Relaxed structures: P-43m Cu3TaS4(110) on Pm-3m SrTiO3(110)

1 cell of Cu3TaS4(110) on 2 of SrTiO3(110), with [001] along [1-10]; the film is strained by +1.3% and +1.3% in the plane and −0.8% along its normal. The learned potential PET-MAD placed the film on the substrate, for up to three pairs of terminations. DFT then relaxed up to 6 Å on each side of the interface, with the rest of the substrate held and the rest of the film rigid, and the same atoms of each slab alone.

The interface (15 Cu, 42 O, 20 S, 14 Sr, 5 Ta and 14 Ti atoms), relaxed in r2SCAN+rVV10:
110
Lattice="0 5.5182 0 -7.804 0 0 0 0 51.84" pbc="T T F"
O -5.85 4.438 6.729
O -1.948 4.438 6.729
O -7.802 2.602 7.635
O -3.9 2.602 7.635
Sr -7.802 0.075 7.811
Sr -3.901 0.075 7.811
Ti -5.852 3.034 7.758
Ti -1.95 3.034 7.758
O -5.852 1.203 9.048
O -1.95 1.203 9.048
O -5.854 3.964 9.308
O -1.952 3.964 9.308
Ti -5.851 0.065 10.535
Ti -1.949 0.065 10.535
O -3.902 5.502 10.543
O 0 5.502 10.543
Sr -7.803 2.793 10.581
Sr -3.901 2.793 10.581
O -5.853 1.38 11.928
O -1.951 1.38 11.928
O -5.853 4.139 11.928
O -1.951 4.139 11.928
Sr -3.902 0 13.307
Sr 0 0 13.307
Ti -5.853 2.759 13.307
O -3.902 2.759 13.307
Ti -1.951 2.759 13.307
O 0 2.759 13.307
O -5.853 1.38 14.687
O -1.951 1.38 14.687
O -5.853 4.139 14.687
O -1.951 4.139 14.687
Ti -5.853 0 16.066
O -3.902 0 16.066
Ti -1.951 0 16.066
O 0 0 16.066
Sr -3.902 2.759 16.066
Sr 0 2.759 16.066
O -5.853 1.38 17.446
O -1.951 1.38 17.446
O -5.853 4.139 17.446
O -1.951 4.139 17.446
Sr -3.902 0 18.826
Sr 0 0 18.826
Ti -5.853 2.759 18.826
O -3.902 2.759 18.826
Ti -1.951 2.759 18.826
O 0 2.759 18.826
O -5.854 4.216 20.096
O -1.95 1.36 20.221
O -1.952 4.106 20.202
O -5.855 1.45 20.311
Sr -3.851 2.749 21.543
Sr -0.052 2.75 21.544
Ti -5.851 0.02 21.587
Ti -1.95 0.008 21.599
O -3.903 5.483 21.577
O -0.001 5.479 21.582
O -5.849 3.849 22.669
O -1.955 4.046 22.938
O -1.953 1.234 23.034
O -5.853 1.042 23.2
O -7.776 2.63 24.237
O -3.931 2.62 24.248
Ti -5.857 2.876 24.171
Ti -1.958 2.786 24.348
Sr -3.848 5.464 24.395
Sr -0.055 5.46 24.379
O -5.855 4.296 25.315
O -1.959 4.055 25.688
S -1.926 1.299 26.303
Cu -5.872 4.489 27.214
Ta -1.957 3.285 27.614
S -3.852 4.597 28.096
S -0.074 4.6 28.112
Cu -1.97 0.357 28.408
S -1.972 2.042 29.788
S -5.874 1.86 29.902
Cu -3.896 3.196 29.86
Cu -0.052 3.198 29.872
Cu -5.873 0.448 31.785
Ta -5.871 3.207 31.78
S -3.992 4.539 31.782
S -7.75 4.553 31.784
S -5.861 1.873 33.663
S -1.958 1.871 33.725
Cu -3.915 3.196 33.694
Cu -0.01 3.193 33.693
Cu -1.972 0.448 35.608
Ta -1.969 3.207 35.604
S -0.09 4.539 35.605
S -3.848 4.553 35.607
S -5.86 1.871 37.548
S -1.959 1.873 37.486
Cu -3.912 3.193 37.517
Cu -0.013 3.196 37.517
Cu -5.873 0.448 39.432
Ta -5.871 3.207 39.427
S -3.992 4.539 39.429
S -7.75 4.553 39.431
S -5.877 1.869 41.302
Cu -0.071 3.137 41.29
S -2.018 1.888 41.395
Cu -3.936 3.253 41.367
S -0.027 4.532 43.138
Cu -1.897 0.432 43.207
Ta -1.97 3.192 43.303
S -3.779 4.577 43.261
Cu -7.636 2.95 44.676
S -1.622 1.75 45.109

The strained slab of P-43m Cu3TaS4(110) alone (15 Cu, 20 S and 5 Ta atoms), relaxed in r2SCAN+rVV10:
40
Lattice="0 5.5182 0 -7.804 0 0 0 0 32" pbc="T T F"
S -1.974 1.663 6.513
Ta -1.971 3.084 8.212
S -3.828 4.49 8.282
S -0.115 4.491 8.281
Cu -1.972 0.369 8.408
Cu -5.874 3.934 8.936
S -1.97 1.858 10.206
S -5.875 1.837 10.28
Cu -3.851 3.194 10.27
Cu -0.095 3.204 10.275
Cu -5.874 0.437 12.166
Ta -5.872 3.196 12.162
S -7.75 4.542 12.165
S -3.993 4.529 12.163
S -5.861 1.862 14.044
S -1.959 1.86 14.106
Cu -3.916 3.185 14.075
Cu -0.011 3.182 14.074
Cu -1.972 0.437 15.989
Ta -1.97 3.196 15.985
S -3.849 4.542 15.988
S -0.091 4.529 15.986
S -5.861 1.86 17.929
S -1.959 1.862 17.867
Cu -3.913 3.182 17.898
Cu -0.014 3.185 17.898
Cu -5.874 0.437 19.813
Ta -5.872 3.196 19.808
S -7.75 4.542 19.812
S -3.993 4.529 19.809
S -5.878 1.858 21.683
Cu -0.072 3.126 21.671
Cu -3.937 3.242 21.748
S -2.019 1.877 21.776
S -0.028 4.521 23.519
Cu -1.898 0.421 23.588
S -3.78 4.566 23.642
Ta -1.97 3.181 23.684
Cu -7.637 2.94 25.057
S -1.623 1.739 25.49
